Relaxed structures: Zr3Bi on amorphous Al2O3

The learned potential PET-MAD made the oxide and the electrode by melting and quenching. DFT then relaxed the atoms toward forces of 0.1 eV/Å.

A periodic stack of oxide and electrode (Al58Bi12O87Zr34), relaxed in r2SCAN:
191
Lattice="10.5 0 0 0 10.5 0 0 0 27.3574" pbc="T T T"
O 8.797 2.391 0.126
O 4.328 10.22 0.136
O 0.687 6.658 0.241
Al 1.469 3.07 0.311
O 6.362 6.666 0.391
O 8.759 8.308 0.396
O 8.927 5.793 0.505
Al 8.316 10.099 0.502
O 3.228 2.497 0.606
Al 4.598 1.306 0.673
O 0.067 3.93 1.087
Al 5.034 5.752 1.097
O 0.826 1.395 1.188
Al 7.398 7.687 1.344
O 1.942 9.103 1.279
O 3.415 6.372 1.394
O 6.872 9.314 1.549
Al 10.356 5.623 1.647
Al 9.094 2.317 1.901
O 8.509 0.605 1.982
O 5.721 1.327 2.043
O 7.742 3.381 2.445
O 5.671 4.995 2.512
Al 6.804 0.007 2.814
Al 0.789 1.034 2.907
O 1.02 6.242 2.851
Al 1.964 9.346 2.937
Al 2.719 6.475 2.998
O 7.295 6.975 2.971
Al 7.557 5.1 3.069
Al 6.356 2.527 3.201
O 9.312 5.445 3.24
O 10.242 2.348 3.378
O 0.261 9.864 3.431
O 2.435 0.521 3.47
O 2.727 8.048 3.833
O 3.234 5.14 3.98
O 4.973 3.016 4.141
O 5.954 9.348 4.128
O 7.123 1.2 4.155
Al 5.029 4.827 4.229
Al 0.034 6.094 4.352
Al 6.506 7.662 4.391
O 6.923 4.574 4.647
O 5.231 6.533 4.923
Al 0.022 2.974 5.057
Al 10.454 9.396 5.123
O 0.717 4.677 5.241
O 0.328 7.636 5.204
Al 2.442 0.768 5.281
O 1.435 2.115 5.518
Al 2.512 4.832 5.617
Al 2.312 8.133 5.617
Al 5.205 9.956 5.695
O 4.155 0.914 5.753
Al 7.741 1.191 5.822
O 8.938 2.65 5.799
O 1.599 9.764 5.789
Al 4.84 2.581 5.867
O 7.473 7.733 5.862
O 9.082 10.163 5.924
Al 7.632 3.864 6.115
O 3.931 4.026 6.241
O 4.06 8.676 6.155
O 2.731 6.515 6.279
O 6.515 2.509 6.438
Al 4.463 6.963 6.483
O 6.683 10.339 6.617
Al 7.96 9.13 6.875
O 8.045 5.175 7.078
Al 7.317 6.658 7.407
O 5.592 6.886 7.774
O 8.121 8.025 8.256
Bi 2.926 0.435 9.597
Bi 9.243 4.322 9.815
Bi 3.117 5.203 9.915
Zr 5.437 7.433 9.949
Bi 6.075 1.667 10.228
Bi 10.075 10.083 10.196
Zr 1.087 2.733 10.251
Zr 8.641 7.293 10.284
Zr 6.268 4.667 11.024
Zr 1.932 8.067 11.078
Zr 7.409 9.882 11.727
Zr 4.327 9.836 11.937
Zr 9.067 2.145 12.102
Zr 3.461 3 12.134
Zr 1.07 5.32 12.279
Zr 1.366 0.504 12.487
Zr 4.032 6.078 12.716
Zr 6.524 7.372 12.678
Bi 8.579 5.195 12.962
Zr 9.96 8.33 13.01
Zr 6.234 1.645 13.29
Zr 5.804 4.312 14.169
Zr 2.654 8.21 14.237
Zr 3.561 1.334 14.641
Zr 0.501 2.732 14.583
Zr 5.627 9.506 14.632
Zr 8.598 0.264 14.65
Zr 2.954 4.494 15.242
Bi 0.512 6.327 15.186
Zr 8.046 7.249 15.31
Bi 0.995 10.353 15.47
Zr 8.241 3.277 15.588
Zr 5.08 6.793 15.986
Zr 5.918 1.604 16.341
Zr 3.732 9.622 16.922
Zr 0.047 4.264 17.339
Bi 7.126 9.472 17.321
Zr 9.599 1.178 17.424
Zr 2.328 2.123 17.372
Zr 2.327 6.804 17.546
Zr 10.103 8.262 17.474
Bi 7.728 5.554 17.61
Zr 4.866 4.262 17.685
Zr 7.339 2.822 18.762
Bi 1.632 9.898 19.003
O 2.022 6.426 19.624
O 4.712 5.091 19.736
Bi 0.431 2.482 19.784
O 9.7 7.616 19.823
O 6.049 1.85 20.255
Al 6.386 5.273 20.36
Al 3.444 5.948 20.544
Al 0.613 6.907 20.61
O 6.849 6.942 20.616
O 7.601 3.967 20.766
Al 8.356 7.913 20.908
O 7.311 9.345 20.938
Al 6.551 0.399 21.144
Al 9.341 4.029 21.291
Al 5.74 8.249 21.432
O 4.139 7.342 21.456
O 10.463 5.43 21.571
Al 6.057 2.918 21.742
O 5.091 9.975 21.746
O 2.686 5.344 22.026
O 1.258 7.796 22.017
O 5.784 4.705 22.182
O 7.207 1.551 22.363
O 8.949 7.638 22.612
O 4.665 2.25 22.807
Al 1.166 5.003 22.849
Al 2.797 7.071 22.825
O 9.26 3.488 22.968
O 6.293 7.671 23.018
Al 4.201 10.462 23.137
Al 5.687 6.02 23.357
O 2.626 0.798 23.46
Al 2.975 2.566 23.466
O 1.414 3.382 23.544
Al 0.038 7.625 23.503
Al 8.265 2.211 23.556
O 3.275 8.875 23.853
O 1.295 6.395 23.968
O 4.101 6.413 24.043
Al 7.798 7.647 24.073
O 0.283 9.366 24.075
O 9.582 1.372 24.388
Al 1.894 9.954 24.357
O 7.838 9.453 24.548
O 5.201 0.343 24.552
Al 5.296 2.107 24.717
Al 0.096 2.921 24.734
O 6.89 6.036 24.709
O 7.022 2.463 24.783
O 3.793 3.052 24.949
Al 9.404 10.173 24.908
O 9.37 7.357 25.092
Al 4.191 7.806 25.08
Al 6.364 9.896 25.517
O 9.915 4.251 25.564
O 5.675 8.349 25.672
O 1.016 2.181 26.134
O 1.945 10.152 26.098
Al 6.507 5.547 26.335
O 3.071 7.66 26.428
Al 7.211 2.31 26.617
Al 3.853 3.578 26.634
O 9.75 10.309 26.644
O 7.18 0.427 26.696
O 5.367 2.29 26.688
O 7.335 4.121 26.769
O 4.845 5.024 26.835
Al 9.664 7.108 26.807
O 2.316 4.53 26.918
Al 0.735 0.636 26.957
Al 9.111 4.137 27.067
Al 2.338 6.255 27.24
Al 2.955 9.254 27.285

A periodic stack of oxide and electrode (Al58Bi12O87Zr34), relaxed in r2SCAN:
191
Lattice="10.5 0 0 0 10.5 0 0 0 27.1572" pbc="T T T"
O 9.849 1.229 0.015
O 7.045 2.699 0.243
O 2.254 1.929 0.283
O 6.706 7.749 0.539
Al 2.055 8.161 0.735
Al 8.184 1.46 0.841
O 2.088 9.974 0.768
O 3.997 8.235 0.99
Al 0.218 10.161 0.981
O 5.036 3.858 1.098
O 0.232 3.355 1.235
Al 6.866 4.36 1.157
Al 1.335 4.833 1.252
O 2.148 6.538 1.472
O 0.377 8.453 1.639
Al 2.331 0.978 1.738
O 10.255 5.573 1.91
O 6.593 5.746 2.334
Al 7.042 7.429 2.282
O 8.575 0.874 2.403
O 7.911 3.74 2.441
O 0.744 0.677 2.493
Al 9.637 4.002 2.479
Al 4.097 3.481 2.563
O 2.596 4.422 2.606
Al 10.318 7.151 2.644
Al 4.325 8.464 2.711
O 3.628 1.715 2.779
Al 2.562 6.113 3.118
O 8.623 7.562 3.078
O 6.041 8.685 3.079
Al 9.871 1.227 3.495
O 4.004 6.947 3.61
O 3.503 9.688 3.708
O 10.056 2.982 3.872
O 5.202 3.853 3.933
Al 7.048 4.647 3.917
O 1.092 6.736 3.866
Al 3.985 0.868 4.323
O 8.848 5.319 4.426
O 5.801 0.66 4.729
Al 8.291 7.007 4.839
Al 6.22 9.406 4.752
O 6.624 6.282 4.883
O 9.636 0.346 5.049
O 2.731 3.074 5.13
O 7.571 3.34 5.178
Al 4.943 6.718 5.195
Al 9.445 3.904 5.346
O 7.728 8.784 5.327
Al 4.24 3.856 5.499
Al 3.218 9.124 5.539
Al 0.899 6.733 5.642
O 4.912 8.475 5.595
O 9.813 7.573 5.71
Al 6.566 2.022 5.786
O 3.278 0.381 5.904
Al 9.336 9.268 5.894
O 0.642 4.974 5.974
O 4.111 5.479 6.009
O 2.08 7.966 6.021
Al 1.452 3.396 6.298
O 10.292 2.655 6.415
O 4.996 2.54 6.471
Al 9.423 1.181 6.711
O 7.671 1.378 7
Al 3.701 1.45 7.374
O 9.757 10.072 7.409
O 2.3 2.649 7.681
Bi 6.628 8.898 8.604
Bi 8.692 4.296 8.885
Zr 7.128 1.432 9.137
Zr 9.374 9.897 9.51
Zr 1.949 2.281 9.712
Zr 3.952 10.168 9.735
Bi 2.078 7.415 9.921
Zr 5.103 7.024 10.244
Zr 0.452 4.854 10.722
Zr 8.206 7.138 10.707
Bi 4.74 2.319 10.824
Zr 6.631 4.453 11.032
Zr 9.451 1.98 11.183
Zr 1.306 10.188 11.264
Zr 6.13 9.59 11.566
Zr 3.24 5.173 11.983
Zr 0.375 7.483 12.492
Bi 1.503 2.561 12.793
Zr 3.364 8.372 12.834
Zr 8.844 9.743 12.766
Bi 8.864 4.793 12.861
Zr 6.049 6.75 13.015
Zr 6.963 1.872 13.182
Zr 3.94 0.778 13.413
Zr 4.696 3.668 13.757
Zr 0.926 10.312 14.159
Zr 0.851 5.081 14.501
Zr 6.071 9.502 14.494
Zr 8.858 7.301 14.8
Zr 9.656 2.559 15.011
Zr 7.016 4.666 15.235
Zr 3.858 6.256 15.174
Zr 2.47 2.573 15.722
Zr 3.333 9.818 15.945
Zr 5.483 1.777 15.975
Zr 1.119 7.671 16.061
Zr 8.556 10.348 16.064
Zr 6.503 7.14 16.644
Bi 0.783 0.549 17.116
Zr 9.493 5.216 17.194
Bi 1.972 4.975 17.497
Bi 7.827 2.78 17.581
Bi 5.894 9.876 17.656
Zr 5.105 4.546 17.802
Bi 9.162 8.023 17.879
Bi 3.714 7.485 18.121
O 4.594 2.044 19.969
Al 3.258 0.799 20.179
O 4.813 4.649 20.217
O 2.093 10.056 20.208
O 7.522 1.175 20.265
O 7.568 8.831 20.275
O 10.038 3.696 20.38
O 9.929 0.914 20.561
O 2.253 2.278 20.595
Al 8.905 2.374 20.598
Al 5.869 1.162 20.831
Al 3.709 3.375 20.837
Al 8.535 10.18 20.775
O 4.659 10.317 20.927
Al 0.672 10.302 21.098
Al 1.05 3.459 21.17
O 5.446 7.416 21.237
Al 7.29 7.465 21.227
O 2.356 4.671 21.45
O 7.253 5.606 21.473
Al 5.449 5.669 21.456
O 9.998 9.045 21.453
Al 4.595 8.839 21.842
O 8.379 2.879 22.316
O 6.097 1.76 22.451
O 8.194 10.413 22.532
O 3.986 3.199 22.682
Al 8.182 4.62 22.671
O 1.064 0.247 22.848
O 7.928 7.724 22.846
O 0.708 3.068 22.928
Al 3.184 4.732 23.004
O 3.177 8.817 22.957
O 4.743 5.627 23.149
Al 9.212 8.98 23.073
Al 7.722 1.428 23.327
O 5.561 9.201 23.306
O 9.586 5.227 23.579
Al 1.689 9.348 23.729
Al 0.42 1.567 23.822
Al 5.077 2.268 23.816
O 0.214 8.433 24.013
Al 0.487 4.349 24.12
Al 6.885 8.407 24.101
O 7.255 4.714 24.23
O 2.061 5.216 24.279
Al 4.147 9.715 24.328
O 3.982 1.001 24.371
O 9.303 1.185 24.438
O 6.573 1.417 24.772
Al 5.603 5.372 24.765
O 8.257 9.214 24.829
O 1.391 1.875 25.237
O 5.024 3.661 25.225
O 6.46 7.049 25.194
O 2.534 9.8 25.226
Al 8.728 4.925 25.323
O 10.113 3.822 25.609
Al 0.007 7.913 25.692
Al 8.997 0.058 25.837
O 5.223 9.298 25.786
Al 2.869 1.029 25.916
Al 2.542 5.851 25.932
O 9.263 6.677 25.884
O 4.27 6.321 25.97
Al 6.047 0.367 26.098
O 1.606 7.365 26.268
Al 7.655 6.906 26.512
O 10.166 9.395 26.557
O 4.667 1.25 26.804
Al 0.672 2.698 26.771
Al 5.34 2.872 26.806
O 1.895 4.511 26.801
O 7.532 5.174 26.83
Al 5.068 7.791 26.762
O 7.55 0.143 26.959

A periodic stack of oxide and electrode (Al58Bi12O87Zr34), relaxed in r2SCAN:
191
Lattice="10.5 0 0 0 10.5 0 0 0 27.3451" pbc="T T T"
O 3.57 1.705 0.021
O 8.74 8.586 0.303
O 0.939 0.888 0.442
O 6.428 0.299 0.478
O 8.592 2.039 0.63
O 6.121 7.616 0.631
Al 7.013 9.098 0.752
Al 6.822 6.062 0.918
Al 9.762 7.324 1.009
Al 10.124 1.596 1.344
Al 3.693 6.173 1.418
Al 2.438 1.583 1.484
O 5.267 5.197 1.505
Al 2.248 8.868 1.679
O 8.379 6.492 1.841
Al 7.42 1.087 1.9
O 0.759 7.776 1.957
O 6.317 2.402 2.207
O 3.451 2.92 2.183
O 3.543 7.777 2.344
O 2.578 0.001 2.41
O 2.433 5.356 2.45
O 0.914 2.246 2.502
Al 5.141 3.607 2.494
O 7.234 9.778 2.487
O 9.176 0.994 2.752
Al 1.275 6.479 3.193
Al 8.519 6.083 3.535
Al 2.725 3.795 3.594
O 10.266 5.673 3.65
Al 10.434 1.524 3.863
O 4.441 4.308 4.001
O 7.536 4.734 3.99
Al 7.152 9.073 4.083
Al 2.602 0.399 4.153
Al 3.878 7.91 4.179
O 8.355 7.703 4.328
O 1.986 7.497 4.444
O 5.729 8.057 4.378
O 2.942 2.086 4.592
O 0.889 0.239 4.68
O 3.599 9.612 4.802
O 9.983 2.846 4.863
O 1.724 4.627 4.912
Al 10.439 4.557 5.111
O 4.113 6.658 5.532
O 7.144 10.352 5.451
Al 4.635 4.955 5.605
O 5.707 2.578 5.722
Al 7.546 4.441 5.722
O 9.07 5.552 5.934
Al 4.013 2.3 6.036
Al 8.883 7.347 6.029
Al 5.753 7.271 6.066
Al 1.518 7.596 6.144
O 10.351 8.316 6.072
O 6.195 5.479 6.256
Al 0.466 10.016 6.321
Al 6.91 1.537 6.404
O 8.089 2.901 6.588
O 3.57 3.952 6.641
Al 3.688 9.752 6.62
Al 9.835 2.477 6.675
O 7.375 7.892 6.748
Al 1.955 4.645 6.804
O 10.031 0.8 6.94
O 0.414 3.835 6.95
O 2.022 9.159 6.862
O 3.817 0.893 6.956
O 5.088 8.751 7
Al 6.715 9.503 7.018
O 1.826 6.331 7.28
O 6.704 0.51 7.874
Bi 9.628 7.9 9.348
Bi 5.223 3.323 9.503
Zr 1.955 7.485 9.499
Bi 2.129 0.466 9.787
Zr 5.768 0.622 9.883
Bi 7.595 5.404 10.26
Bi 2.176 4.527 10.569
Bi 4.791 8.437 10.879
Bi 8.562 0.407 11.029
Zr 4.898 5.56 11.386
Zr 10.204 5.771 11.523
Zr 0.555 2.041 11.797
Zr 7.197 2.839 11.937
Zr 7.748 8.071 11.895
Zr 0.265 9.037 11.956
Zr 4.082 2.293 12.404
Zr 2.33 7.088 12.537
Zr 2.976 10.23 12.546
Zr 6.167 0.063 13.122
Zr 7.401 5.556 13.473
Zr 1.946 4.414 13.708
Zr 4.919 7.784 13.947
Zr 4.873 4.657 14.026
Zr 9.094 0.287 14.228
Bi 9.572 3.488 14.167
Zr 10.194 6.79 14.348
Zr 1.417 1.529 14.585
Bi 1.554 9.074 14.879
Zr 6.692 2.509 14.955
Zr 7.664 8.102 14.992
Zr 4.193 0.441 15.356
Zr 2.58 6.421 15.988
Zr 3.728 3.309 16.307
Zr 5.809 5.617 16.487
Zr 7.138 10.498 16.627
Zr 8.673 5.281 16.669
Zr 0.968 4.045 16.755
Zr 9.794 9.048 16.963
Bi 4.915 8.379 17.123
Zr 9.357 1.918 17.275
Bi 1.933 1.293 17.628
Bi 6.581 3.064 17.924
Zr 2.237 8.842 18.323
Zr 7.479 7.294 18.519
Zr 0.146 6.538 18.585
Zr 3.385 6.167 18.824
O 9.387 1.529 19.366
Al 8.657 10.368 19.554
Al 8.186 2.464 20.302
O 7.053 6.415 20.447
O 2.49 9.697 20.383
O 9.7 6.569 20.494
O 10.093 9.666 20.507
O 7.492 0.76 20.784
O 3.682 6.372 20.904
Al 3.526 8.272 20.898
Al 1.052 0.029 20.983
O 4.919 1.438 21.014
O 1.489 1.851 20.988
O 9.467 3.648 20.986
O 7.058 3.736 21.042
Al 8.353 5.21 20.984
O 5.334 8.888 20.96
Al 5.98 0.032 21.437
Al 3.24 1.927 21.361
Al 9.653 8.155 21.401
O 3.832 3.629 21.459
Al 6.596 7.74 21.51
Al 5.569 3.064 21.61
Al 0.495 3.219 21.727
O 8.049 8.571 21.889
O 1.253 4.853 22.085
Al 3.077 5.147 22.051
O 8.703 5.693 22.735
O 0.298 7.647 22.745
O 3.155 8.219 22.702
O 0.971 10.213 22.71
O 3.154 1.37 23.043
Al 0.012 5.914 22.992
O 6.071 7.191 23.131
O 5.642 10.383 23.187
O 5.832 2.615 23.304
O 0.5 2.567 23.386
O 3.73 5.56 23.589
Al 4.308 7.175 23.636
Al 1.599 8.664 23.615
Al 1.589 0.959 23.803
Al 4.699 1.329 23.919
Al 7.445 6.295 23.905
O 6.675 4.992 24.681
O 0.19 5.275 24.655
Al 5.733 3.604 24.8
Al 5.742 9.513 24.769
O 2.179 9.949 24.822
O 4.126 2.905 25.024
Al 0.417 3.39 25.004
O 1.869 7.37 25.026
O 4.54 8.183 25.115
O 8.555 6.952 25.172
O 4.945 0.44 25.456
O 1.416 1.742 25.452
O 7.211 9.277 25.577
O 10.241 9.597 25.667
O 9.346 3.6 25.835
Al 8.796 8.682 25.824
Al 9.194 5.462 26
Al 2.811 2.701 26.096
O 1.763 4.118 26.146
Al 1.49 5.922 26.063
Al 3.069 8.094 26.118
O 6.376 2.703 26.285
Al 1.187 10.346 26.296
Al 5.339 1.33 26.906
Al 7.951 3.24 26.878
O 10.44 6.245 27.074
O 7.795 4.994 27.199
O 2.973 6.54 27.152
O 2.332 9.199 27.299

A periodic stack of oxide and electrode (Al58Bi12O87Zr34), relaxed in r2SCAN:
191
Lattice="10.5 0 0 0 10.5 0 0 0 26.981" pbc="T T T"
O 7.878 3.252 0.056
O 8.828 5.852 0.07
O 8.13 0.531 0.188
Al 4.8 5.205 0.43
O 5.225 3.424 0.605
O 5.812 6.58 0.729
Al 7.595 7.084 0.667
O 3.083 5.306 0.927
O 3.692 8.518 0.96
O 4.489 0.757 1.094
Al 2.063 7.586 1.17
Al 2.842 10.188 1.228
O 0.579 6.411 1.281
Al 0.66 2.108 1.366
Al 6.805 3.244 1.499
O 6.928 8.594 1.607
O 1.391 9.14 1.835
Al 8.397 0.712 1.891
O 1.472 3.533 1.862
Al 5.219 8.07 1.885
O 2.052 1.14 1.959
O 6.861 1.585 2.314
O 8.344 6.756 2.329
O 9.736 1.816 2.373
Al 2.052 5.113 2.499
O 9.128 9.814 2.549
O 6.693 4.522 2.619
Al 5.286 0.775 2.729
Al 10.021 6.339 2.737
O 2.564 6.829 2.776
Al 8.15 8.455 2.943
O 5.059 9.548 3.046
Al 2.616 2.488 3.124
O 3.245 4.16 3.48
O 5.172 7.029 3.474
Al 0.615 9.125 3.469
O 4.191 1.731 3.739
O 0.512 5.264 3.707
Al 6.402 5.717 3.823
O 9.918 7.787 3.849
Al 10.198 1.501 4.08
O 1.322 2.168 4.318
Al 3.292 7.345 4.313
O 2.082 8.711 4.445
O 7.422 8.51 4.568
O 0.059 10.351 4.625
Al 5.715 9.089 4.666
O 6.021 0.344 5.028
O 8.774 1.954 4.993
Al 3.802 4.528 5.124
O 7.786 6.032 5.066
O 5.549 4.876 5.229
O 2.675 5.906 5.382
Al 8.89 7.499 5.43
Al 0.859 5.311 5.481
O 4.263 8.479 5.547
Al 4.457 1.605 5.59
Al 7.274 1.349 5.82
Al 2.734 9.408 5.949
O 3.355 3.079 5.982
O 3.034 0.628 6.071
Al 1.754 2.235 6.087
O 10.339 6.547 6.239
O 0.543 3.725 6.264
Al 7.04 4.962 6.3
Al 10.452 10.124 6.402
O 5.839 2.193 6.597
Al 9.51 2.606 6.711
O 9.323 8.769 6.67
O 0.335 1.309 6.767
O 8.071 3.682 6.848
O 1.315 9.081 7.011
O 8.205 1.212 7.318
Al 0.123 7.742 7.614
Zr 6.889 2.426 8.452
Bi 6.806 5.817 8.79
Bi 3.192 1.98 9.616
Bi 2.201 6.611 9.588
Bi 9.912 2.645 9.721
Bi 6.134 9.907 9.777
Zr 9.639 5.617 10.037
Zr 4.529 4.703 10.359
Zr 3.304 9.327 10.688
Zr 0.697 0.32 11.24
Zr 7.469 3.839 11.299
Zr 1.71 4.29 11.404
Zr 8.259 0.566 11.54
Zr 6.428 7.04 11.455
Zr 0.227 7.994 11.571
Zr 5.435 1.909 11.695
Zr 3.644 6.893 12.59
Zr 2.69 1.381 12.813
Zr 10.287 2.788 12.873
Zr 5.322 9.622 12.915
Zr 8.823 5.614 13.071
Bi 8.21 8.575 13.211
Zr 5.58 4.696 13.392
Bi 1.076 6.082 13.933
Zr 2.364 9.085 13.851
Zr 10.256 0.172 14.22
Zr 7.68 2.464 14.152
Zr 2.921 3.719 14.45
Zr 4.886 1.325 14.973
Zr 5.909 7.329 14.987
Zr 9.675 7.861 15.677
Zr 7.375 10.093 15.665
Bi 7.902 5.11 15.92
Zr 2.141 1.137 15.979
Zr 10.114 2.965 16.08
Zr 3.014 6.313 16.139
Zr 5.042 3.941 16.559
Zr 4.581 9.175 16.804
Bi 1.574 8.873 17.009
Zr 7.478 2.41 17.6
Zr 9.715 0.224 17.679
Bi 2.141 3.709 17.652
Zr 4.395 1.216 18.041
Zr 7.848 7.396 17.986
Bi 5.082 6.54 18.202
Bi 6.866 10.108 18.716
O 9.274 6.457 19.36
O 0.049 0.761 19.733
O 3.037 0.82 19.913
O 7.928 2.285 20.129
Al 1.505 10.384 20.238
Al 10.309 7.605 20.31
Al 9.081 5.066 20.448
O 1.343 8.597 20.391
Al 9.583 1.972 20.578
O 10.239 3.691 20.645
O 7.398 4.735 20.819
O 4.998 3.16 20.905
Al 3.574 2.062 21.017
O 0.937 6.227 20.978
Al 6.751 3.119 21.121
O 9.203 8.562 21.212
O 6.368 7.527 21.325
O 2.623 3.519 21.403
Al 1.167 4.481 21.402
Al 2.184 7.436 21.608
O 3.462 6.113 21.824
O 3.647 8.558 21.825
Al 4.178 4.469 21.93
Al 7.647 8.671 21.962
O 1.654 0.186 22.068
O 9.091 5.901 22.058
Al 7.283 6.114 22.103
O 9.539 1.367 22.344
Al 4.849 7.241 22.273
O 4.115 1.125 22.501
O 7.08 10.182 22.481
O 5.719 5.369 22.559
Al 3.272 10.07 22.596
O 6.733 2.373 22.839
Al 7.904 1.024 23.093
O 0.766 4.721 23.103
Al 0.487 0.817 23.244
Al 10.369 6.309 23.231
O 1.175 7.618 23.26
O 7.64 7.515 23.387
Al 5.089 2.129 23.619
O 4.368 3.723 23.607
O 5.023 7.127 24.1
O 1.077 2.197 24.233
O 3.187 9.436 24.241
Al 5.166 5.276 24.353
Al 0.32 3.824 24.54
Al 1.557 8.656 24.73
O 0.697 10.252 24.662
O 8.18 0.739 24.821
O 9.735 5.991 24.818
Al 6.644 7.533 24.839
O 9.16 3.371 24.962
O 4.856 1.351 25.242
O 6.777 5.512 25.165
O 5.852 9.374 25.464
Al 4.257 10.091 25.491
Al 1.496 1.213 25.721
Al 8.29 4.761 25.768
O 4.112 5.042 25.763
O 0.998 4.689 25.967
Al 7.493 9.909 25.963
Al 8.791 1.939 26.12
O 7.832 8.135 26.119
O 1.331 7.638 26.2
O 2.704 0.023 26.419
O 2.721 2.597 26.405
Al 0.059 6.253 26.443
Al 2.602 4.361 26.476
O 0.079 1.705 26.728
Al 4.342 2.045 26.857

A periodic stack of oxide and electrode (Al58Bi12O87Zr34), relaxed in r2SCAN:
191
Lattice="10.5 0 0 0 10.5 0 0 0 26.2797" pbc="T T T"
O 7.811 8.265 0.138
Al 10.228 3.199 0.468
O 2.292 5.804 0.537
O 7.213 5.5 0.748
Al 0.636 6.242 0.705
O 1.541 3.082 1.115
O 4.452 4.394 1.228
O 4.643 1.422 1.269
O 9.421 1.756 1.302
O 10.214 4.819 1.35
O 3.302 9.418 1.252
O 6.828 2.991 1.417
O 6.913 0.016 1.512
Al 10.309 0.218 1.596
Al 7.733 1.546 1.831
O 0.726 7.65 1.848
Al 7.587 8.833 1.855
Al 5.157 10.138 1.851
Al 3.188 5.414 1.973
Al 5.202 2.992 2.091
O 1.287 0.842 2.261
Al 2.321 8.269 2.312
O 5.826 8.474 2.287
O 9.29 9.471 2.378
Al 7.315 5.743 2.511
O 8.184 7.281 2.637
O 3.475 7.027 2.719
Al 1.708 2.826 2.864
Al 2.742 0.307 3.112
Al 9.904 4.583 3.096
Al 9.834 7.759 3.115
O 8.19 4.428 3.322
O 2.493 4.51 3.337
O 4.488 10.494 3.438
O 7.74 1.68 3.548
O 5.867 5.889 3.493
Al 5.023 7.432 3.547
O 0.186 3.14 3.73
O 10.315 6.093 3.728
O 1.945 9.323 3.708
O 5.607 3.266 3.769
O 2.823 1.895 3.867
Al 7.438 3.257 4.476
O 10.146 8.201 4.825
O 10.044 0.469 4.887
Al 5.197 4.628 4.911
Al 8.274 0.807 4.997
O 5.007 8.449 5.015
Al 0.661 9.577 5.056
Al 5.213 10.218 5.06
Al 2.641 5.069 5.157
Al 10.436 2.217 5.291
O 4.12 6.099 5.28
O 6.849 0.009 5.44
Al 10.347 6.496 5.491
Al 3.038 2.116 5.644
O 8.708 2.486 5.621
O 3.739 3.726 5.673
O 6.713 4.319 5.764
O 1.361 5.831 5.918
O 3.934 0.561 6.071
O 1.397 2.288 6.159
O 8.978 5.957 6.313
Al 4.779 7.359 6.433
O 1.519 9.598 6.479
Al 7.435 5.553 6.859
O 6.177 6.673 7.074
Al 3.01 9.918 7.169
O 3.887 8.414 7.546
Bi 7.69 0.958 9.197
Bi 2.504 5.396 9.477
Bi 2.447 0.498 9.561
Bi 8.091 4.827 9.637
Bi 5.312 3.125 9.685
Zr 3.586 8.187 9.721
Zr 10.254 2.081 9.935
Bi 6.567 8.212 10.435
Bi 10.493 7.706 10.537
Zr 5.261 0.425 11.164
Zr 2.634 2.947 11.208
Zr 5.044 5.695 11.276
Zr 10.437 4.692 11.465
Zr 8.963 10.226 11.686
Zr 7.857 2.833 12.104
Zr 1.622 9.867 12.255
Zr 2.264 6.559 12.476
Zr 7.8 6.02 12.624
Zr 4.319 8.499 12.76
Bi 0.208 1.989 12.904
Zr 5.089 3.102 12.855
Zr 7.051 9.244 13.423
Zr 10.083 7.634 13.716
Zr 3.82 0.774 13.98
Zr 2.413 3.911 14.027
Zr 9.821 4.407 14.531
Zr 4.625 6.284 14.535
Zr 9.693 10.243 14.87
Zr 6.806 1.393 15.108
Zr 6.765 4.263 15.102
Zr 2.182 9.035 15.236
Bi 1.642 6.207 15.62
Zr 1.405 1.678 15.715
Zr 7.788 7.334 15.714
Zr 5.213 8.84 16.049
Zr 4.283 3.03 16.064
Zr 3.895 0.491 17.146
Zr 9.163 1.979 17.295
Bi 8.854 4.981 17.278
Bi 5.212 5.74 17.38
Zr 10.227 7.642 17.429
Zr 7.622 10.069 17.372
Zr 1.371 3.958 17.684
Bi 0.816 10.3 17.889
Zr 2.858 7.814 18.029
Zr 6.535 2.954 18.406
Al 5.661 8.488 18.891
O 2.906 3.636 19.16
Al 3.15 5.39 19.442
O 0.47 3.466 19.52
O 7.255 9.63 19.6
O 9.707 7.713 19.74
O 4.104 8.432 19.784
Al 9.195 4.047 19.884
O 6.616 7.23 19.935
Al 7.705 0.873 20.014
O 7.346 4.387 19.954
O 1.962 6.635 20.044
O 6.134 1.763 20.244
O 8.869 2.287 20.172
Al 8.091 8.168 20.218
Al 2.039 2.776 20.481
Al 6.196 5.594 20.473
O 4.448 5.359 20.634
O 1.127 1.193 20.82
Al 0.37 6.87 20.789
O 9.965 5.283 21.019
Al 10.008 1.545 21.296
O 3.353 1.722 21.299
Al 3.384 8.306 21.364
O 8.819 0.238 21.509
O 1.743 8.995 21.529
Al 5.035 2.053 21.629
O 2.12 4.214 21.79
Al 2.333 0.275 21.856
O 8.03 8.218 22.005
Al 0.436 4.454 22.261
Al 3.669 5.052 22.318
O 6.573 5.712 22.273
O 3.929 9.803 22.303
O 10.327 2.815 22.447
O 4.951 3.657 22.425
O 3.49 6.927 22.419
O 0.409 7.081 22.661
Al 8.598 9.681 22.899
O 5.718 1.176 22.986
Al 6.912 7.271 22.979
Al 6.414 4.197 23.22
Al 1.165 8.699 23.237
O 7.739 3.064 23.262
O 1.21 0.055 23.358
Al 5.331 9.954 23.477
O 5.494 8.112 23.571
O 10.147 4.834 23.799
O 7.191 10.043 23.849
Al 7.317 1.383 23.942
Al 9.443 3.089 24.026
Al 9.759 6.52 23.994
O 9.808 8.872 23.952
O 3.594 5.337 24.146
O 9.177 1.172 24.161
Al 3.972 7.149 24.172
O 7.936 6.721 24.334
O 2.574 8.395 24.601
Al 0.341 0.695 24.801
O 6.079 4.478 24.947
O 0.553 2.546 25.172
O 4.608 10.39 25.161
O 3.792 2.912 25.43
O 6.604 1.965 25.458
Al 4.4 4.809 25.628
O 2.063 0.662 25.709
Al 4.942 1.563 25.746
O 8.845 3.578 25.688
O 5.035 6.707 25.692
O 10.279 7.03 25.65
Al 9.405 8.619 25.697
Al 3.047 9.723 25.732
Al 2.197 2.392 25.925
Al 6.842 6.787 25.859
Al 7.187 3.768 26.151
O 10.29 10.062 26.201
